Relaxed structures: Fd-3m ZnGa2O4(111) on Imma Zn2SnO4(011) [spinel (111)]

2 cells of ZnGa2O4(111) on 2 of Zn2SnO4(011), with [1-10] along [100]; the film is strained by +4.7% and +1.7% in the plane and −1.9% along its normal. The learned potential PET-MAD placed the film on the substrate, for up to three pairs of terminations. DFT then relaxed up to 6 Å on each side of the interface, with the rest of the substrate held and the rest of the film rigid, and the same atoms of each slab alone.

The interface (32 Ga, 144 O, 20 Sn and 56 Zn atoms), relaxed in r2SCAN+rVV10:
252
Lattice="5.9844 0 0 0 10.6713 0 0 0 60.48" pbc="T T F"
O 0.385 3.166 7.734
O 3.375 8.499 7.738
O 3.368 1.16 7.869
O 0.375 6.496 7.872
Zn 1.829 2.198 8.528
Zn 4.825 7.536 8.524
Zn 4.784 2.167 8.91
Sn 0.211 4.777 8.935
Zn 1.789 7.5 8.915
Sn 3.202 10.115 8.934
O 1.658 0.525 9.96
O 3.006 3.026 9.997
O 4.651 5.859 9.958
O 0.009 8.362 9.999
O 4.524 0.464 10.179
O 5.816 3.26 10.206
O 1.532 5.799 10.181
O 2.813 8.6 10.207
Zn 3.155 4.82 10.838
Zn 0.162 10.155 10.838
Sn 3.001 1.45 11.316
Sn 0.007 6.785 11.315
Zn -0.001 3.353 12.087
Zn 2.991 8.686 12.089
O 1.611 2.333 12.632
O 4.604 7.669 12.634
O 4.368 2.323 12.659
O 5.977 5.226 12.651
O 1.374 7.657 12.657
O 2.985 10.561 12.651
O 3.014 4.961 12.796
O 0.022 10.297 12.796
Zn 1.496 0.585 13.902
Zn 4.488 0.585 13.902
Sn 2.992 3.253 13.902
Zn 1.496 5.92 13.902
Zn 4.488 5.92 13.902
Sn 0 8.588 13.902
O 2.992 1.537 15.007
O 0 6.873 15.007
O 0 1.331 15.155
O 1.593 4.168 15.163
O 4.391 4.168 15.163
O 2.992 6.667 15.155
O 1.399 9.504 15.163
O 4.585 9.504 15.163
Zn 0 3.172 15.881
Zn 2.992 8.508 15.881
Sn 2.992 5.075 16.432
Sn 0 10.41 16.432
Zn 2.992 1.641 16.983
Zn 0 6.977 16.983
O 1.399 0.645 17.7
O 4.585 0.645 17.7
O 2.992 3.482 17.708
O 1.593 5.981 17.7
O 4.391 5.981 17.7
O 0 8.818 17.708
O 0 3.276 17.857
O 2.992 8.612 17.857
Sn 0 1.561 18.962
Zn 1.496 4.229 18.962
Zn 4.488 4.229 18.962
Sn 2.992 6.897 18.962
Zn 1.496 9.565 18.962
Zn 4.488 9.565 18.962
O 2.992 5.181 20.067
O 0 10.517 20.067
O 1.399 2.477 20.224
O 4.585 2.477 20.224
O 0 4.975 20.216
O 1.593 7.812 20.224
O 4.391 7.812 20.224
O 2.992 10.311 20.216
Zn 2.992 1.48 20.941
Zn 0 6.816 20.941
Sn 0 3.383 21.492
Sn 2.992 8.719 21.492
Zn 2.992 5.286 22.043
Zn 0 10.621 22.043
O 0 1.791 22.769
O 1.399 4.289 22.761
O 4.585 4.289 22.761
O 2.992 7.126 22.769
O 1.593 9.625 22.761
O 4.391 9.625 22.761
O 2.992 1.585 22.917
O 0 6.921 22.917
Zn 1.496 2.537 24.022
Zn 4.488 2.537 24.022
Sn 0 5.205 24.022
Zn 1.496 7.873 24.022
Zn 4.488 7.873 24.022
Sn 2.992 10.541 24.022
O 0 3.49 25.128
O 2.992 8.825 25.128
O 1.593 0.785 25.284
O 4.391 0.785 25.284
O 2.992 3.284 25.276
O 1.399 6.121 25.284
O 4.585 6.121 25.284
O 0 8.619 25.276
Zn 2.992 5.125 26.002
Zn 0 10.46 26.002
Sn 2.992 1.692 26.553
Sn 0 7.027 26.553
Zn 0 3.594 27.104
Zn 2.992 8.93 27.104
O 3.026 0.091 27.797
O 1.623 2.599 27.818
O 4.433 2.582 27.807
O 0.004 5.434 27.826
O 4.584 7.928 27.846
O 1.403 7.968 27.785
O 0.061 0.006 27.975
O 3.057 5.341 28.004
Sn 3.06 3.56 29
Zn 1.504 6.156 29.047
Sn 5.976 8.915 29.038
Zn 1.621 0.765 29.126
Zn 4.487 0.794 29.056
Zn 4.58 6.225 29.274
O 3.04 1.834 30.099
O 0.184 7.217 30.134
O 1.625 4.365 30.172
O 4.63 9.854 30.243
O 4.359 4.498 30.359
O 1.324 9.874 30.352
O 2.967 6.854 30.996
O 5.805 1.783 31.134
Zn 0.028 3.765 31.244
Zn 1.649 8.133 31.483
Sn 5.814 10.514 31.737
Sn 2.765 5.045 31.768
Zn 3.816 2.045 31.872
O 0.907 4.993 32.529
O 4.088 0.321 32.728
O 3.659 3.671 32.89
O 0.721 9.148 32.862
Zn 0.662 5.433 34.314
Ga 3.767 0.121 34.475
Zn 3.707 3.687 34.939
Zn 0.747 8.96 34.862
O 3.732 1.742 35.428
O 0.736 7.093 35.417
O 2.377 9.993 35.403
O 5.304 4.641 35.513
O 2.123 4.658 35.497
O 5.129 9.989 35.463
O 0.743 1.916 35.634
O 3.736 7.267 35.612
Ga 2.26 6.378 36.545
Ga 2.202 1.089 36.629
Ga 5.283 1.081 36.642
Ga 0.742 3.688 36.56
Ga 5.203 6.383 36.568
Ga 3.742 8.966 36.603
O 3.735 0.163 37.562
O 0.738 5.508 37.575
O 5.362 2.749 37.739
O 2.117 2.755 37.732
O 2.368 8.094 37.717
O 5.106 8.088 37.726
O 0.755 0.338 37.759
O 3.73 5.696 37.75
Zn 3.74 3.78 38.322
Zn 0.748 9.072 38.328
Ga 0.751 1.99 38.97
Ga 3.735 7.294 38.95
Zn 0.746 5.534 39.547
Zn 3.738 0.185 39.564
O 2.1 1.193 40.189
O 5.376 1.189 40.191
O 0.749 3.586 40.181
O 2.384 6.525 40.191
O 5.093 6.529 40.189
O 3.742 8.922 40.181
O 3.742 3.776 40.28
O 0.75 9.112 40.28
Ga 0.749 0.213 41.305
Ga 2.242 2.883 41.306
Ga 5.235 2.88 41.304
Ga 3.741 5.549 41.305
Ga 2.243 8.216 41.304
Ga 5.234 8.218 41.306
O 0.745 1.987 42.329
O 3.738 7.322 42.329
O 3.737 2.176 42.428
O 2.388 4.57 42.42
O 5.096 4.574 42.418
O 0.745 7.512 42.428
O 2.103 9.909 42.418
O 5.38 9.906 42.42
Zn 3.741 0.23 43.024
Zn 0.749 5.566 43.024
Ga 3.74 3.77 43.66
Ga 0.748 9.106 43.66
Zn 0.747 1.976 44.295
Zn 3.739 7.311 44.295
O 0.749 0.029 44.893
O 2.384 2.968 44.902
O 5.093 2.971 44.901
O 3.742 5.365 44.893
O 2.1 8.307 44.901
O 5.376 8.303 44.902
O 3.742 0.219 44.991
O 0.75 5.555 44.991
Ga 3.741 1.991 46.016
Ga 2.243 4.659 46.015
Ga 5.234 4.661 46.017
Ga 0.749 7.327 46.016
Ga 2.242 9.997 46.017
Ga 5.235 9.994 46.015
O 3.738 3.765 47.04
O 0.745 9.101 47.04
O 2.388 1.013 47.131
O 5.096 1.017 47.13
O 0.745 3.955 47.139
O 5.38 6.349 47.131
O 2.103 6.352 47.13
O 3.737 9.29 47.139
Zn 0.75 2.039 47.751
Zn 3.742 7.328 47.817
Ga 3.741 0.175 48.348
Ga 0.749 5.623 48.401
Zn 3.741 3.852 48.964
Zn 0.75 9.067 48.996
O 3.741 1.912 49.575
O 5.367 4.75 49.577
O 2.113 4.75 49.577
O 0.748 7.185 49.6
O 2.352 10.155 49.58
O 5.131 10.155 49.576
O 3.742 7.424 49.753
O 0.749 2.051 49.864
Ga 2.317 1.094 50.646
Ga 5.168 1.093 50.641
Ga 0.747 3.999 50.675
Ga 2.248 6.598 50.895
Ga 5.234 6.599 50.897
Ga 3.741 9.149 50.897
O 3.744 0.325 51.671
O 0.75 5.611 51.701
O 3.741 5.785 51.791
O 2.336 8.284 51.814
O 5.147 8.286 51.816
O 0.753 0.446 52.01
O 2.17 2.901 52.009
O 5.319 2.906 52.013
Zn 3.741 4.005 52.069
Zn 0.751 9.142 52.09
Ga 0.751 2.09 52.738

The strained slab of Fd-3m ZnGa2O4(111) alone (32 Ga, 64 O and 16 Zn atoms), relaxed in r2SCAN+rVV10:
112
Lattice="5.9844 0 0 0 10.6713 0 0 0 32" pbc="T T F"
Ga 3.806 0.184 6.923
Zn 3.806 3.794 7.592
Zn 0.814 8.946 7.6
O 2.391 10.035 7.639
O 5.22 10.034 7.64
O 3.807 1.823 7.657
O 2.224 4.658 7.857
O 5.388 4.657 7.858
O 0.814 7.164 7.871
O 3.806 7.331 7.95
O 0.813 1.947 7.985
Ga 0.814 3.796 8.776
Ga 2.306 6.352 8.771
Ga 5.306 6.352 8.771
Ga 2.238 1.178 9.023
Ga 5.373 1.178 9.023
Ga 3.807 8.942 8.983
O 3.805 0.216 9.8
O 0.814 5.521 9.909
O 0.813 0.358 10.083
O 2.201 2.786 10.085
O 5.411 2.786 10.085
O 3.806 5.761 10.061
O 2.44 8.186 10.078
O 5.173 8.185 10.077
Zn 3.806 3.876 10.669
Zn 0.814 9.086 10.697
Ga 0.814 2.09 11.319
Ga 3.805 7.318 11.265
Zn 3.805 0.228 11.915
Zn 0.813 5.606 11.851
O 5.443 1.249 12.53
O 2.167 1.253 12.528
O 0.816 3.647 12.52
O 2.451 6.585 12.53
O 5.159 6.589 12.528
O 3.808 8.982 12.52
O 3.809 3.836 12.619
O 0.817 9.172 12.619
Ga 0.816 0.273 13.644
Ga 2.309 2.943 13.645
Ga 5.302 2.94 13.643
Ga 3.808 5.609 13.644
Ga 2.31 8.276 13.643
Ga 5.301 8.279 13.645
O 0.812 2.047 14.668
O 3.804 7.383 14.668
O 3.804 2.236 14.767
O 2.455 4.63 14.759
O 5.162 4.634 14.757
O 0.812 7.572 14.767
O 2.17 9.97 14.757
O 5.447 9.966 14.759
Zn 3.808 0.29 15.363
Zn 0.816 5.626 15.363
Ga 3.807 3.83 15.999
Ga 0.815 9.166 15.999
Zn 0.814 2.036 16.634
Zn 3.806 7.371 16.634
O 0.816 0.09 17.232
O 2.451 3.028 17.241
O 5.159 3.032 17.24
O 3.808 5.425 17.232
O 2.167 8.367 17.24
O 5.443 8.364 17.241
O 3.809 0.279 17.33
O 0.817 5.615 17.33
Ga 3.808 2.052 18.355
Ga 2.31 4.719 18.354
Ga 5.301 4.722 18.356
Ga 0.816 7.387 18.355
Ga 2.309 10.057 18.356
Ga 5.302 10.055 18.354
O 3.804 3.825 19.379
O 0.812 9.161 19.379
O 2.455 1.073 19.47
O 5.162 1.077 19.469
O 0.812 4.015 19.478
O 2.17 6.413 19.469
O 5.447 6.409 19.47
O 3.804 9.351 19.478
Zn 0.816 2.099 20.09
Zn 3.808 7.388 20.156
Ga 3.808 0.235 20.687
Ga 0.816 5.683 20.74
Zn 3.808 3.912 21.303
Zn 0.817 9.127 21.334
O 3.807 1.972 21.914
O 2.18 4.81 21.916
O 5.434 4.81 21.916
O 0.815 7.245 21.939
O 2.419 10.216 21.919
O 5.198 10.216 21.915
O 3.809 7.484 22.092
O 0.816 2.111 22.203
Ga 2.383 1.154 22.985
Ga 5.234 1.154 22.98
Ga 0.814 4.059 23.014
Ga 2.314 6.658 23.234
Ga 5.301 6.66 23.236
Ga 3.808 9.209 23.236
O 3.811 0.386 24.01
O 0.816 5.672 24.04
O 3.808 5.845 24.13
O 2.403 8.345 24.153
O 5.214 8.347 24.155
O 0.82 0.507 24.349
O 2.237 2.962 24.348
O 5.385 2.966 24.352
Zn 3.808 4.065 24.408
Zn 0.817 9.202 24.429
Ga 0.818 2.15 25.077

The interface (32 Ga, 144 O, 20 Sn and 56 Zn atoms), relaxed in r2SCAN+rVV10:
252
Lattice="5.9844 0 0 0 10.6713 0 0 0 60.48" pbc="T T F"
O 5.638 3.156 7.747
O 2.613 8.488 7.767
O 2.659 1.161 7.894
O 5.6 6.487 7.884
Zn 1.146 7.531 8.517
Zn 4.21 2.187 8.594
Zn 1.227 2.18 8.915
Zn 4.189 7.495 8.93
Sn 5.777 4.772 8.952
Sn 2.795 10.119 8.953
O 4.338 0.532 9.993
O 2.949 3.024 10.01
O 1.332 5.837 9.978
O 0.009 8.357 10.012
O 1.465 0.47 10.192
O 0.108 3.233 10.223
O 4.453 5.805 10.196
O 3.205 8.623 10.233
Zn 2.838 4.819 10.86
Zn 5.829 10.152 10.853
Sn 2.984 1.45 11.337
Sn 0.001 6.785 11.33
Zn 5.981 3.354 12.106
Zn 2.993 8.69 12.112
O 1.613 2.323 12.673
O 4.37 2.333 12.656
O 0.008 5.227 12.671
O 1.383 7.667 12.654
O 4.613 7.655 12.673
O 2.994 10.564 12.675
O 2.97 4.962 12.818
O 5.96 10.295 12.814
Zn 1.496 0.585 13.922
Zn 4.488 0.585 13.922
Sn 2.992 3.253 13.922
Zn 1.496 5.92 13.922
Zn 4.488 5.92 13.922
Sn 0 8.588 13.922
O 2.992 1.537 15.027
O 0 6.873 15.027
O 0 1.331 15.175
O 1.593 4.168 15.183
O 4.391 4.168 15.183
O 2.992 6.667 15.175
O 1.399 9.504 15.183
O 4.585 9.504 15.183
Zn 0 3.172 15.901
Zn 2.992 8.508 15.901
Sn 2.992 5.075 16.452
Sn 0 10.41 16.452
Zn 2.992 1.641 17.003
Zn 0 6.977 17.003
O 1.399 0.645 17.72
O 4.585 0.645 17.72
O 2.992 3.482 17.728
O 1.593 5.981 17.72
O 4.391 5.981 17.72
O 0 8.818 17.728
O 0 3.276 17.877
O 2.992 8.612 17.877
Sn 0 1.561 18.982
Zn 1.496 4.229 18.982
Zn 4.488 4.229 18.982
Sn 2.992 6.897 18.982
Zn 1.496 9.565 18.982
Zn 4.488 9.565 18.982
O 2.992 5.181 20.087
O 0 10.517 20.087
O 1.399 2.477 20.244
O 4.585 2.477 20.244
O 0 4.975 20.236
O 1.593 7.812 20.244
O 4.391 7.812 20.244
O 2.992 10.311 20.236
Zn 2.992 1.48 20.961
Zn 0 6.816 20.961
Sn 0 3.383 21.512
Sn 2.992 8.719 21.512
Zn 2.992 5.286 22.063
Zn 0 10.621 22.063
O 0 1.791 22.789
O 1.399 4.289 22.781
O 4.585 4.289 22.781
O 2.992 7.126 22.789
O 1.593 9.625 22.781
O 4.391 9.625 22.781
O 2.992 1.585 22.937
O 0 6.921 22.937
Zn 1.496 2.537 24.042
Zn 4.488 2.537 24.042
Sn 0 5.205 24.042
Zn 1.496 7.873 24.042
Zn 4.488 7.873 24.042
Sn 2.992 10.541 24.042
O 0 3.49 25.148
O 2.992 8.825 25.148
O 1.593 0.785 25.304
O 4.391 0.785 25.304
O 2.992 3.284 25.296
O 1.399 6.121 25.304
O 4.585 6.121 25.304
O 0 8.619 25.296
Zn 2.992 5.125 26.021
Zn 0 10.46 26.021
Sn 2.992 1.692 26.573
Sn 0 7.027 26.573
Zn 0 3.594 27.124
Zn 2.992 8.93 27.124
O 2.939 0.064 27.773
O 1.602 2.635 27.812
O 4.391 2.611 27.809
O 5.953 5.426 27.836
O 4.603 7.93 27.846
O 1.418 7.891 27.887
O 0.072 10.474 27.989
O 3.01 5.174 28.092
Zn 4.373 0.73 28.98
Zn 1.398 0.917 29.045
Zn 4.366 6.27 29.048
Zn 1.46 6.088 29.062
Sn 3.042 3.425 29.202
Sn 0.057 8.821 29.178
O 5.79 1.507 30.117
O 2.9 1.665 30.083
O 5.911 7.005 30.135
O 4.513 9.71 30.175
O 1.588 4.354 30.435
O 2.86 7.011 30.442
O 4.35 4.322 30.677
O 1.174 9.643 30.798
Zn 0.128 3.15 31.108
Zn 3.034 9.001 31.227
Sn 5.608 0.158 31.647
Sn 2.932 5.431 31.676
Zn 0.067 6.409 31.908
O 0.332 1.787 32.58
O 4.337 6.402 32.753
O 4.201 9.968 32.758
O 1.41 5.585 32.934
Zn 1.139 1.601 34.251
Ga 4.182 6.863 34.487
Zn 4.138 10.425 34.752
Zn 1.198 5.09 34.928
O 2.538 0.745 35.345
O 5.729 0.706 35.434
O 1.18 3.221 35.416
O 4.163 8.484 35.376
O 2.817 6.078 35.467
O 5.572 6.089 35.459
O 4.167 3.372 35.582
O 1.177 8.659 35.591
Ga 5.627 2.45 36.507
Ga 2.695 2.466 36.503
Ga 1.159 10.437 36.475
Ga 4.179 5.051 36.615
Ga 2.636 7.846 36.615
Ga 5.719 7.836 36.62
O 1.179 1.569 37.505
O 4.181 6.93 37.55
O 4.158 1.766 37.694
O 2.802 4.166 37.704
O 5.543 4.16 37.703
O 1.191 7.095 37.737
O 2.545 9.52 37.677
O 5.797 9.502 37.696
Zn 1.181 5.151 38.301
Zn 4.172 10.523 38.281
Ga 4.17 3.363 38.919
Ga 1.182 8.749 38.934
Zn 1.181 1.609 39.495
Zn 4.174 6.935 39.548
O 4.176 5 40.145
O 1.184 10.335 40.145
O 2.818 2.602 40.155
O 5.527 2.606 40.153
O 1.185 5.189 40.244
O 2.535 7.942 40.153
O 5.81 7.938 40.155
O 4.177 10.525 40.244
Ga 4.175 1.626 41.269
Ga 2.677 4.293 41.268
Ga 5.669 4.296 41.269
Ga 1.183 6.962 41.269
Ga 2.676 9.632 41.269
Ga 5.669 9.629 41.268
O 4.172 3.4 42.293
O 1.18 8.736 42.293
O 2.823 0.648 42.384
O 5.53 0.651 42.382
O 1.179 3.589 42.391
O 2.538 5.987 42.382
O 5.815 5.984 42.384
O 4.171 8.925 42.391
Zn 1.183 1.643 42.987
Zn 4.176 6.979 42.987
Ga 1.182 5.184 43.624
Ga 4.175 10.519 43.624
Zn 4.174 3.389 44.259
Zn 1.181 8.725 44.259
O 4.176 1.443 44.856
O 2.535 4.385 44.865
O 5.81 4.381 44.866
O 1.184 6.778 44.856
O 2.818 9.717 44.866
O 5.527 9.72 44.865
O 1.185 1.632 44.955
O 4.177 6.968 44.955
Ga 2.677 0.736 45.979
Ga 5.669 0.739 45.981
Ga 1.183 3.405 45.98
Ga 2.676 6.075 45.981
Ga 5.669 6.072 45.979
Ga 4.175 8.741 45.98
O 1.18 5.178 47.004
O 4.172 10.514 47.004
O 1.179 0.032 47.103
O 2.538 2.43 47.094
O 5.815 2.426 47.095
O 4.171 5.368 47.103
O 2.823 7.762 47.095
O 5.53 7.766 47.094
Zn 1.184 8.788 47.715
Zn 4.176 3.405 47.781
Ga 4.175 6.924 48.312
Ga 1.183 1.701 48.365
Zn 4.176 10.601 48.928
Zn 1.185 5.145 48.959
O 2.548 0.828 49.54
O 5.802 0.827 49.541
O 2.786 6.233 49.543
O 5.566 6.233 49.54
O 4.175 8.661 49.539
O 1.182 3.263 49.564
O 4.176 3.502 49.717
O 1.183 8.8 49.828
Ga 1.181 0.076 50.639
Ga 2.751 7.843 50.609
Ga 5.602 7.842 50.605
Ga 2.682 2.676 50.859
Ga 5.669 2.677 50.861
Ga 4.176 5.226 50.861
O 4.179 7.074 51.635
O 1.184 1.689 51.665
O 4.175 1.863 51.755
O 2.77 4.362 51.778
O 5.582 4.364 51.779
Zn 4.175 0.083 52.033
O 1.187 7.195 51.974
O 2.604 9.65 51.972
O 5.753 9.655 51.977
Zn 1.185 5.219 52.054
Ga 1.186 8.839 52.701
